Relaxed structures: P4/mmm MnIr(110) on Im-3m Nb(100)

4 cells of MnIr(110) on 5 of Nb(100), with [1-10] along [02-1]; the film is strained by +2.4% and −4.5% in the plane and +1.2% along its normal. The learned potential PET-MAD placed the film on the substrate, for up to three pairs of terminations. DFT then relaxed up to 6 Å on each side of the interface, with the rest of the substrate held and the rest of the film rigid, and the same atoms of each slab alone.

The interface (24 Ir, 24 Mn and 35 Nb atoms), relaxed in r2SCAN+rVV10:
83
Lattice="3.2942 6.5885 0 -6.5885 3.2942 0 0 0 35.84" pbc="T T F"
Nb -3.298 3.288 7.109
Nb -0.003 3.288 7.109
Nb -3.298 6.582 7.109
Nb -0.003 6.582 7.109
Nb 3.291 6.583 7.109
Nb -1.649 1.645 8.574
Nb -4.943 4.939 8.574
Nb -1.649 4.939 8.574
Nb 1.646 4.939 8.574
Nb -1.649 8.233 8.574
Nb 0 0.001 10.235
Nb -3.294 3.295 10.235
Nb 0.001 3.295 10.235
Nb -3.294 6.589 10.235
Nb 0.001 6.589 10.235
Nb -1.647 1.647 11.898
Nb -4.941 4.941 11.898
Nb -1.647 4.941 11.898
Nb 1.647 4.941 11.898
Nb -1.647 8.236 11.898
Nb -6.554 3.285 13.543
Nb -3.299 3.251 13.533
Nb 0.008 3.276 13.542
Nb 0.045 6.55 13.525
Nb -3.28 6.564 13.572
Nb -1.625 1.57 15.127
Nb -1.632 4.831 15.134
Nb -4.925 4.929 15.195
Nb 1.75 4.883 15.19
Nb -1.581 8.143 15.161
Nb 0.284 6.347 16.823
Nb -3.094 6.416 16.821
Nb -3.387 2.954 16.855
Nb -0.23 3.333 16.851
Nb -6.441 3.461 16.856
Ir -1.649 1.524 18.504
Mn 0.873 2.289 18.971
Ir -4.926 3.153 18.965
Mn -2.405 4.046 19
Ir 0.008 4.809 18.979
Mn 2.423 5.582 18.963
Mn -0.867 7.312 18.978
Ir -3.3 6.458 19.197
Mn -0.021 0.704 20.924
Mn -3.264 2.327 20.933
Ir -0.835 3.116 20.878
Ir -4.129 4.764 20.927
Ir 0.849 6.51 20.867
Ir -2.461 8.15 20.929
Mn 1.607 4 20.979
Mn -1.607 5.628 20.973
Ir -1.645 1.516 22.877
Mn 0.826 2.335 22.89
Ir -4.937 3.162 22.899
Mn -2.466 3.984 22.888
Ir 0.004 4.813 22.869
Mn 2.473 5.639 22.888
Ir -3.292 6.457 22.878
Mn -0.82 7.283 22.886
Mn 0.003 0.692 24.828
Mn -3.291 2.339 24.828
Ir -0.82 3.163 24.828
Mn 1.65 3.986 24.828
Ir -4.115 4.81 24.828
Mn -1.644 5.633 24.828
Ir 0.827 6.457 24.828
Ir -2.468 8.104 24.828
Ir -1.644 1.515 26.781
Mn 0.827 2.339 26.781
Ir -4.938 3.163 26.781
Mn -2.468 3.986 26.781
Ir 0.003 4.81 26.781
Mn 2.474 5.633 26.781
Ir -3.291 6.457 26.781
Mn -0.82 7.28 26.781
Mn 0.003 0.692 28.733
Mn -3.291 2.339 28.733
Ir -0.82 3.163 28.733
Mn 1.65 3.986 28.733
Ir -4.115 4.81 28.733
Mn -1.644 5.633 28.733
Ir 0.827 6.457 28.733
Ir -2.468 8.104 28.733

The strained slab of P4/mmm MnIr(110) alone (24 Ir and 24 Mn atoms), relaxed in r2SCAN+rVV10:
48
Lattice="3.2942 6.5885 0 -6.5885 3.2942 0 0 0 23.04" pbc="T T F"
Mn 0.563 2.652 6.609
Mn -2.731 4.299 6.609
Mn 2.21 5.947 6.609
Mn -1.084 7.594 6.609
Ir -1.908 1.829 6.711
Ir -5.202 3.476 6.711
Ir -0.261 5.123 6.711
Ir -3.555 6.77 6.711
Mn -0.261 1.005 8.626
Mn -3.555 2.652 8.626
Ir -1.084 3.476 8.605
Mn 1.386 4.299 8.626
Ir -4.378 5.123 8.605
Mn -1.908 5.947 8.626
Ir 0.563 6.77 8.605
Ir -2.732 8.417 8.605
Ir -1.908 1.829 10.563
Mn 0.563 2.652 10.559
Ir -5.202 3.476 10.563
Mn -2.731 4.299 10.559
Ir -0.261 5.123 10.563
Mn 2.21 5.947 10.559
Ir -3.555 6.77 10.563
Mn -1.084 7.594 10.559
Mn -0.261 1.005 12.496
Mn -3.555 2.652 12.496
Ir -1.084 3.476 12.496
Mn 1.386 4.299 12.496
Ir -4.378 5.123 12.496
Mn -1.908 5.947 12.496
Ir 0.563 6.77 12.496
Ir -2.731 8.417 12.496
Ir -1.908 1.829 14.449
Mn 0.563 2.652 14.449
Ir -5.202 3.476 14.449
Mn -2.731 4.299 14.449
Ir -0.261 5.123 14.449
Mn 2.21 5.947 14.449
Ir -3.555 6.77 14.449
Mn -1.084 7.594 14.449
Mn -0.261 1.005 16.401
Mn -3.555 2.652 16.401
Ir -1.084 3.476 16.401
Mn 1.386 4.299 16.401
Ir -4.378 5.123 16.401
Mn -1.908 5.947 16.401
Ir 0.563 6.77 16.401
Ir -2.731 8.417 16.401
